Relaxed structures: amorphous Sn45Ge26In18Ga11 oxide

A learned potential made each cell by melting and quenching, and DFT then relaxed it at 0 K.

A cell of the glass, with its volume free (Ga4Ge9In6O65Sn16), relaxed in r2SCAN+rVV10:
100
Lattice="10.6968 0 0 0 10.6968 0 0 0 10.6968" pbc="T T T"
Sn 1.579 4.708 0.008
Sn 7.673 1.466 0.064
Ge 8.172 8.892 0.148
O 4.684 6.754 0.153
O 1.445 6.783 0.35
O 8.954 10.506 0.438
Sn 1.944 1.629 0.475
O 10.236 5.218 0.464
In 3.086 8.074 0.632
O 9.098 2.697 0.772
Sn 5.552 5.011 0.804
O 7.642 5.545 0.799
O 9.554 8.114 1.03
In 5.08 10.603 0.951
O 6.736 8.758 1.117
O 1.458 3.4 1.549
Sn 10.589 9.887 1.669
O 6.671 0.991 1.825
O 0.594 1.069 1.857
O 1.783 9.239 1.91
Sn 9.328 6.262 2.027
O 5.306 3.499 2.168
O 4.364 8.87 2.234
Ga 10.449 2.823 2.268
O 4.03 0.774 2.623
O 5.532 6.028 2.563
Sn 6.061 7.914 2.84
O 9.603 4.419 3.04
O 0.066 6.876 3.259
O 8.012 7.262 3.436
Sn 3.006 9.95 3.415
O 9.599 10.048 3.396
Sn 5.862 0.967 3.713
O 6.65 9.703 3.849
O 9.961 2.024 3.886
Sn 5.114 4.366 3.918
O 3.438 5.379 4.15
O 7.187 4.542 4.213
Ga 0.23 5.508 4.421
O 2.937 8.197 4.439
O 1.355 10.181 4.485
O 1.112 3.919 4.554
Sn 8.45 9.047 4.607
Sn 8.635 3.233 4.742
O 7.427 1.531 4.846
O 4.884 2.481 4.798
O 5.688 7.409 4.792
O 4.371 10.612 5.084
In 10.544 0.543 5.385
Ge 1.391 8.459 5.388
Sn 7.168 6.168 5.463
O 9.414 5.066 5.62
O 1.354 6.566 5.675
Ge 3.049 5.854 5.77
O 10.369 8.736 5.75
O 5.487 5.016 6.03
In 4.505 8.694 5.972
O 2.219 1.804 6.112
Ge 1.62 3.439 6.13
O 7.98 7.83 6.122
O 8.564 10.356 6.344
O 9.383 2.068 6.406
Sn 4.2 1.507 6.483
O 2.952 4.376 6.706
O 2.305 9.141 6.741
Ge 7.699 1.23 6.886
O 7.23 3.011 6.893
O 3.844 6.917 6.855
O 6.025 0.531 7.199
O 0.294 3.775 7.279
O 7.655 5.469 7.352
Ge 6.103 4.218 7.523
Ge 9.465 5.048 7.483
O 0.441 0.494 7.623
In 9.23 8.564 7.661
O 5.459 8.676 7.849
O 4.777 2.886 7.912
O 3.67 0.277 8.074
O 10.115 6.552 8.104
Sn 10.296 2.165 8.389
Sn 1.833 9.948 8.502
O 8.482 1.281 8.745
Ge 5.224 10.204 8.702
In 4.555 6.958 8.801
O 9.143 3.911 8.859
O 1.666 5.453 8.866
O 0.213 8.682 8.948
O 5.593 5.128 8.955
O 2.599 8.022 9.116
Ge 1.013 7.064 9.195
O 7.893 8.49 9.217
O 1.033 2.739 9.734
Ga 4.622 2.93 9.77
O 6.301 0.281 9.891
O 4.308 9.463 10.135
O 1.415 10.592 10.338
O 6.456 3.139 10.374
Ga 8.707 4.329 10.601
O 3.844 1.502 10.651
O 3.642 4.244 10.671

A cell of the glass, with its volume free (Ga4Ge9In6O65Sn16), relaxed in r2SCAN+rVV10:
100
Lattice="10.8411 0 0 0 10.8411 0 0 0 10.8411" pbc="T T T"
Ge 0.837 8.031 0.01
O 10.057 2.134 0.117
Sn 5.769 3.619 0.284
O 2.504 8.981 0.307
O 9.095 5.733 0.463
In 2.677 5.227 0.634
O 0.854 3.897 0.883
O 0.951 6.533 0.915
O 8.164 8.47 1.029
O 4.621 0.632 1.2
O 0.331 9.271 1.24
In 4.318 8.17 1.272
O 4.166 3.967 1.486
O 6.476 5.175 1.527
Ga 7.588 6.704 1.487
O 6.655 2.44 1.654
O 1.621 1.075 1.803
Ga 9.45 9.481 1.812
O 9.138 0.471 1.995
Sn 10.734 1.915 2.001
Ga 1.962 10.157 1.995
Sn 10.541 5.429 2.114
O 3.446 6.473 2.273
O 6.07 7.643 2.394
O 9.679 3.587 2.477
Sn 5.816 0.963 2.737
O 3.618 9.555 2.746
O 8.669 6.134 2.927
In 7.793 3.555 3.037
Sn 4.853 5.307 3.038
O 1.101 4.639 3.288
O 6.761 10.102 3.311
O 0.063 7.059 3.57
O 9.432 9.222 3.64
O 1.469 9.947 3.931
O 10.436 1.312 4.007
O 7.324 1.7 4.022
Ge 6.187 8.447 4.009
Sn 8.626 0.189 4.082
O 4.327 1.237 4.075
O 6.271 4.247 4.124
O 3.667 4.333 4.554
O 5.414 6.575 4.603
Sn 9.161 7.349 4.587
Sn 3.388 10.296 4.745
Ge 1.901 4.789 4.798
Sn 1.242 8.127 4.787
O 1.798 2.849 5.005
O 2.424 6.519 5.015
O 7.479 8.16 5.124
O 4.986 9.126 5.113
Ge 0.249 2.069 5.471
Sn 3.849 2.568 5.606
O 8.668 5.648 5.584
O 9.834 3.231 5.739
Sn 6.661 5.136 5.895
O 10.518 8.049 6.038
O 8.925 10.827 5.994
O 2.596 8.892 6.076
In 4.142 7.358 6.171
O 3.387 0.724 6.367
O 5.411 3.438 6.525
O 1.073 4.897 6.596
O 0.606 1.017 6.763
Sn 9.67 4.601 7.142
O 6.073 6.535 7.128
O 7.692 4.111 7.36
Ge 8.21 0.281 7.533
O 2.927 2.994 7.47
O 6.592 0.983 7.567
O 3.577 5.819 7.615
Ge 2.353 4.632 7.878
Sn 2.141 1.046 8.044
In 10.539 8.715 8.001
O 9.527 6.42 8.096
O 4.496 8.23 8.143
Sn 6.337 2.876 8.258
O 8.459 9.478 8.271
O 1.348 10.03 8.453
O 9.167 1.295 8.557
Sn 5.212 6.438 8.918
O 10.195 3.984 8.953
Sn 2.998 9.023 9.119
O 3.718 0.08 9.183
O 1.472 7.625 9.197
O 5.393 4.51 9.323
O 1.87 4.607 9.544
O 1.524 1.911 9.672
Ge 8.998 6.522 9.746
O 5.102 2.103 9.802
O 7.217 6.976 9.841
O 7.473 3.202 9.986
O 9.966 8.068 10.033
In 7.356 9.14 10.04
Ge 0.485 3.244 10.065
Ga 8.453 1.66 10.208
Ge 5.136 0.379 10.378
O 7.084 0.342 10.451
O 4.098 6.693 10.543
O 5.291 9.341 10.516

A cell of the glass, with its volume free (Ga3Ge9In7O63Sn15), relaxed in r2SCAN+rVV10:
97
Lattice="10.5385 0 0 0 10.5385 0 0 0 10.5385" pbc="T T T"
O 4.963 0.334 0.033
O 1.563 7.781 0.08
O 10.071 9.769 0.407
Sn 6.784 0.971 0.487
O 7.043 9.469 0.541
Ga 8.627 8.573 0.632
Sn 6.091 4.915 0.674
O 3.658 2.713 0.891
Sn 5.178 8.701 1.026
O 0.943 3.439 1.099
Sn 1.506 9.57 1.114
Ga 10.234 1.806 1.626
Ge 2.6 3.88 1.61
O 2.542 5.644 1.587
O 6.039 6.794 1.594
O 8.269 1.52 1.675
O 3.392 9.814 1.751
O 7.65 4.683 2.296
O 0.892 0.582 2.42
O 8.655 7.928 2.353
O 4.902 4.616 2.458
O 3.945 7.651 2.612
O 0.642 8.413 2.625
O 5.761 9.601 2.79
O 5.899 2.171 2.938
O 9.744 2.938 3.036
Sn 7.735 2.833 3.135
Ge 4.941 6.283 3.133
O 2.548 3.459 3.317
Sn 8.398 6.212 3.336
In 2.018 7.055 3.419
Ge 4.139 9.877 3.533
O 10.526 5.803 3.649
Ge 9.834 8.971 3.665
O 8.676 10.295 3.707
O 3.537 1.061 3.769
Sn 4.415 2.932 4.139
Ga 1.729 0.561 4.182
In 0.666 3.846 4.151
O 6.327 6.774 4.249
O 2.599 9.238 4.264
O 3.514 5.898 4.368
In 7.038 9.132 4.661
O 9.017 7.81 4.767
O 0.743 1.964 5.033
O 5.933 4.178 4.997
O 0.302 9.804 5.043
O 8.091 2.515 5.112
O 8.256 5.328 5.159
O 5.076 9.63 5.153
In 9.484 0.924 5.556
O 5.356 1.79 5.699
O 1.522 7.172 5.669
In 10.115 6.174 5.824
O 3.332 3.537 5.919
Ge 6.547 5.777 5.961
O 1.002 4.603 6.143
O 2.46 0.465 6.155
Ge 6.676 2.911 6.162
O 7.768 10.468 6.165
Sn 2.942 5.523 6.321
Sn 1.794 9.055 6.375
Sn 4.457 0.23 6.736
O 4.863 6.14 6.733
O 7.129 7.356 6.738
In 1.824 2.363 6.969
O 6.963 4.397 7.228
O 3.557 8.976 7.293
O 10.486 1.129 7.452
O 7.181 2.001 7.641
O 9.546 6.596 7.707
Ge 7.455 0.093 7.916
O 5.841 9.966 7.99
O 3.887 1.608 8.055
O 2.465 6.481 8.146
In 5.057 7.798 8.089
O 0.695 8.943 8.092
O 8.625 9.269 8.292
Ge 8.104 7.513 8.374
O 9.722 3.77 8.608
O 1.936 2.901 9.002
Sn 7.8 3.502 8.959
Sn 0.463 7.106 9.036
Sn 10.307 0.14 9.144
O 6.645 7.443 9.309
O 8.123 0.824 9.446
Ge 0.482 3.549 9.809
Sn 3.385 1.478 9.929
O 0.991 5.326 9.872
O 1.834 0.189 10.008
O 4.482 5.046 10.023
O 7.653 5.137 10.022
O 9.199 7.36 9.952
O 4.148 7.949 10.055
Sn 2.973 6.282 10.214
O 10.263 1.887 10.305
O 6.46 2.889 10.435

A cell of the glass, with its volume free (Ga4Ge9In6O65Sn16), relaxed in r2SCAN+rVV10:
100
Lattice="10.7618 0 0 0 10.7618 0 0 0 10.7618" pbc="T T T"
O 2.541 1.386 0.016
Sn 8.838 0.669 0.074
O 10.564 5.856 0.154
Sn 6.456 9.79 0.183
O 2.657 6.118 0.338
O 7.544 6.727 0.327
Sn 9.439 7.534 0.291
O 8.54 9.378 0.394
O 6.814 3.434 0.67
In 4.162 7.763 0.685
Ge 1.05 2.041 0.891
Ge 3.521 0.45 1.207
O 7.156 0.65 1.299
O 10.49 0.851 1.263
O 2.907 9.535 1.53
O 3.824 3.605 1.58
Sn 1.161 5.589 1.568
O 1.085 3.581 1.761
O 5.756 8.824 1.764
Sn 5.633 4.186 2.049
O 0.937 7.562 1.961
O 4.775 1.133 2.168
O 4.85 6.378 2.171
In 6.97 7.188 2.316
O 2.138 1.347 2.355
O 9.09 7.582 2.397
O 7.294 5.138 2.732
Ge 1.79 8.855 2.725
Ge 6.372 0.862 2.966
O 9.483 2.536 3.092
Sn 2.796 3.136 3.233
O 2.12 5.305 3.337
In 9.922 0.501 3.366
O 6.481 2.654 3.438
O 0.726 9.841 3.629
O 7.884 0.22 3.709
Sn 8.489 3.97 3.825
O 4.647 4.533 3.906
Sn 3.779 6.373 4.021
O 2.931 8.236 3.954
O 10.019 5.317 4.05
O 5.477 10.476 4.203
Sn 9.493 7.388 4.401
O 7.38 7.525 4.397
O 3.858 2.271 4.788
O 1.402 3.227 4.78
O 9.342 9.352 5
In 7.103 9.502 5.015
O 0.574 7.226 5.131
Sn 5.54 3.364 5.285
O 10.404 0.963 5.374
O 7.283 4.477 5.402
Sn 0.924 5.176 5.41
O 5.153 6.981 5.354
O 2.318 0.105 5.692
In 4.333 0.468 5.816
Ga 1.326 1.649 5.769
O 2.778 5.92 5.788
In 1.648 8.885 5.764
Ga 6.945 6.324 5.938
O 6.139 1.671 6.107
O 8.797 6.647 6.253
Ge 9.514 10.592 6.429
O 4.927 4.527 6.746
O 10.475 4.41 6.884
O 7.853 10.134 6.863
Ga 4.181 6.82 6.965
O 3.225 8.507 7.122
O 0.02 9.547 7.216
O 8.861 1.577 7.325
O 5.399 10.21 7.424
O 1.066 2.106 7.537
O 6.231 6.898 7.585
Sn 6.877 0.972 7.797
Ga 9.628 6.016 7.798
O 0.664 6.587 7.913
O 3.702 1.202 8.057
Sn 10.049 2.881 8.335
Sn 4.645 4.2 8.632
O 3.657 6.034 8.56
Sn 3.806 9.894 8.642
O 6.28 2.791 8.732
O 8.711 4.485 8.696
Ge 2.268 1.874 8.928
O 1.879 10.6 8.911
O 8.676 7.229 8.977
Ge 0.348 9.777 8.978
O 2.937 3.519 9.193
O 9.996 0.262 9.278
Ge 6.907 6.893 9.293
Sn 1.908 6.796 9.369
O 7.259 0.196 9.545
O 6.193 5.186 9.583
Ge 7.426 3.72 9.824
O 5.769 8.198 9.823
O 3.075 8.381 9.789
O 0.673 2.544 9.897
O 8.791 2.505 10.04
O 0.338 8.371 10.016
O 4.561 10.532 10.535

A cell of the glass, with its volume free (Ga4Ge9In6O63Sn15), relaxed in r2SCAN+rVV10:
97
Lattice="10.8345 0 0 0 10.8345 0 0 0 10.8345" pbc="T T T"
O 0.747 0.265 0.148
O 9.856 2.941 0.066
Sn 5.691 3.835 0.126
Ge 1.629 6.704 0.146
O 9.099 9.084 0.108
O 5.01 2.028 0.511
O 5.896 7.483 0.484
Ga 4.068 8.492 0.525
Sn 3.325 0.997 0.58
Sn 8.594 1.422 0.646
Sn 7.096 9.096 0.634
In 0.922 3.375 0.882
O 8.708 5.195 0.945
O 0.656 7.863 1.21
O 7.084 0.154 1.26
Sn 10.631 9.744 1.316
O 2.917 9.961 1.293
O 5.533 4.815 1.807
O 2.229 6.02 1.757
O 9.765 0.55 1.977
O 2.275 2.17 1.976
O 7.673 2.647 2.039
O 4.48 8.21 2.341
Sn 5.925 6.663 2.434
O 7.381 8.289 2.477
O 10.726 3.914 2.623
Sn 8.661 4.233 2.708
O 4.375 0.709 2.859
Ge 1.328 6.854 3.007
In 6.422 1.247 3.112
O 10.291 9.049 3.261
Sn 3.599 9.684 3.309
O 7.743 5.936 3.38
O 10.5 6.384 3.545
Sn 8.902 7.592 3.521
O 1.949 0.004 3.795
O 2.017 8.285 3.795
Sn 2.818 1.896 3.903
O 1.861 5.602 4.315
O 5.152 6.562 4.282
O 3.794 3.598 4.426
O 7.171 10.593 4.351
O 6.524 2.604 4.64
O 9.126 3.832 4.628
Sn 0.276 4.364 4.575
Sn 0.779 9.598 4.879
O 1.159 2.581 4.979
Sn 3.712 5.512 5.093
O 4.43 9.408 5.141
O 8.422 8.387 5.332
O 10.019 10.831 5.259
O 3.991 1.205 5.437
Ge 8.355 10.261 5.491
Sn 5.144 2.802 5.99
O 0.366 8.063 6.098
Ge 4.633 8.149 6.324
O 10.562 4.879 6.429
O 3.324 7.027 6.376
In 0.136 1.499 6.462
Ga 8.788 4.101 6.521
O 1.523 10.63 6.507
O 4.761 4.694 6.563
O 7.711 5.57 6.678
Ga 7.909 7.355 6.8
O 9.104 2.312 6.969
O 6.09 7.503 7.133
In 3.413 0.305 7.209
O 8.145 10.499 7.228
O 6.677 3.154 7.413
O 3.948 2.267 7.741
O 2.162 4.283 7.77
Ge 0.123 8.164 7.797
O 4.371 9.297 7.772
In 6.066 5.229 8.036
O 9.166 7.966 8.034
Sn 7.652 1.598 8.196
O 5.873 0.635 8.299
O 0.647 1.726 8.423
In 0.432 5.025 8.423
O 9.291 4.571 8.711
O 0.008 9.747 8.664
Ge 3.16 3.382 8.833
O 0.831 7.052 8.889
Ge 5.596 9.885 8.926
Ga 8.867 9.623 9.014
O 2.816 0.083 9.324
Ge 1.063 0.291 9.273
O 7.079 9.03 9.341
O 4.465 4.428 9.464
O 8.721 0.58 9.583
O 6.942 5.147 9.906
O 7.439 2.735 10.169
O 2.443 2.628 10.292
Ge 8.597 4.271 10.277
O 3.039 7.446 10.309
O 0.962 5.13 10.517
O 5.022 9.933 10.589

A cell of the glass, with its volume free (Ga4Ge9In6O65Sn16), relaxed in r2SCAN+rVV10:
100
Lattice="10.8275 0 0 0 10.8275 0 0 0 10.8275" pbc="T T T"
O 8.054 8.331 0.118
Sn 3.986 3.642 0.183
O 10.107 4.715 0.401
O 2.732 2.041 0.634
O 0.904 7.045 0.607
Sn 4.759 6.602 0.721
Ge 7.878 6.702 0.8
O 5.36 2.122 0.853
O 2.038 4.507 0.941
Ge 0.936 10.194 0.906
O 10.379 9.169 1.124
Sn 3.964 0.525 1.323
Ge 1.085 2.289 1.343
O 2.61 9.793 1.509
Sn 7.324 9.664 1.555
O 6.419 6.907 1.733
In 7.402 2.447 1.852
O 4.393 4.718 1.876
O 0.652 0.705 2
O 9.256 6.633 1.975
O 3.282 7.143 1.959
Ge 10.77 7.616 1.95
O 8.324 0.522 2.117
O 5.541 10.479 2.278
O 7.562 4.536 2.578
In 9.795 4.584 2.638
O 0.971 3.22 2.837
Sn 2.637 5.385 2.823
O 0.532 5.918 3.132
Ga 2.857 8.539 3.146
O 8.04 8.638 3.076
O 3.576 1.361 3.167
O 9.194 2.7 3.177
O 0.896 8.491 3.228
O 6.223 2.479 3.678
Sn 9.118 0.868 3.934
Ge 6.529 4.248 3.997
Sn 5.193 0.648 4.113
O 3.813 9.631 4.329
O 2.847 4.23 4.411
O 5.369 5.429 4.367
O 2.716 6.917 4.385
O 7.163 10.78 4.528
Sn 1.744 2.592 4.641
O 0.382 1.078 4.718
O 9.754 9.959 4.809
In 0.672 7.29 4.966
Sn 7.939 8.788 5.039
O 7.565 4.289 5.543
O 9.324 7.316 5.529
O 6.116 8.202 5.682
O 8.61 1.528 5.808
In 3.893 5.781 5.773
O 2.812 1.557 5.932
O 0.357 3.626 5.912
Ge 0.241 10.57 5.883
O 5.248 0.294 6.112
O 1.224 9.116 6.141
Sn 4.264 9.346 6.285
O 5.311 2.91 6.446
Ga 7.188 0.464 6.485
In 9.237 3.237 6.652
O 0.702 6.405 6.804
O 3.946 7.518 6.94
O 8.126 9.705 6.888
Ge 6.413 4.142 6.962
O 3.008 4.438 7.074
O 5.567 5.592 7.287
Ga 6.007 7.368 7.386
Sn 3.592 2.532 7.463
Sn 9.632 6.99 7.521
O 0.316 0.22 7.587
Sn 1.089 4.55 7.597
O 3.219 10.161 7.865
O 7.545 3.58 8.119
O 9.768 5.038 8.09
O 7.749 7.335 8.149
O 7.043 0.75 8.275
O 5.57 9.028 8.291
Sn 1.337 9.327 8.37
O 1.789 2.681 8.466
O 9.837 2.55 8.551
O 10.356 8.465 8.61
In 7.698 9.382 8.972
Ga 0.454 1.549 9.14
O 4.629 2.66 9.205
O 1.448 5.512 9.251
Ge 4.163 9.253 9.467
O 2.598 8.409 9.615
Sn 8.847 3.948 9.71
Sn 6.169 1.415 9.864
O 1.007 10.703 10.014
O 4.44 5.324 10.078
O 4.408 0.083 10.2
O 7.709 5.47 10.426
O 7.135 10.626 10.627
O 7.704 2.605 10.651
O 0.07 2.398 10.796
Ge 0.857 5.431 10.826
O 5.042 8.392 10.771
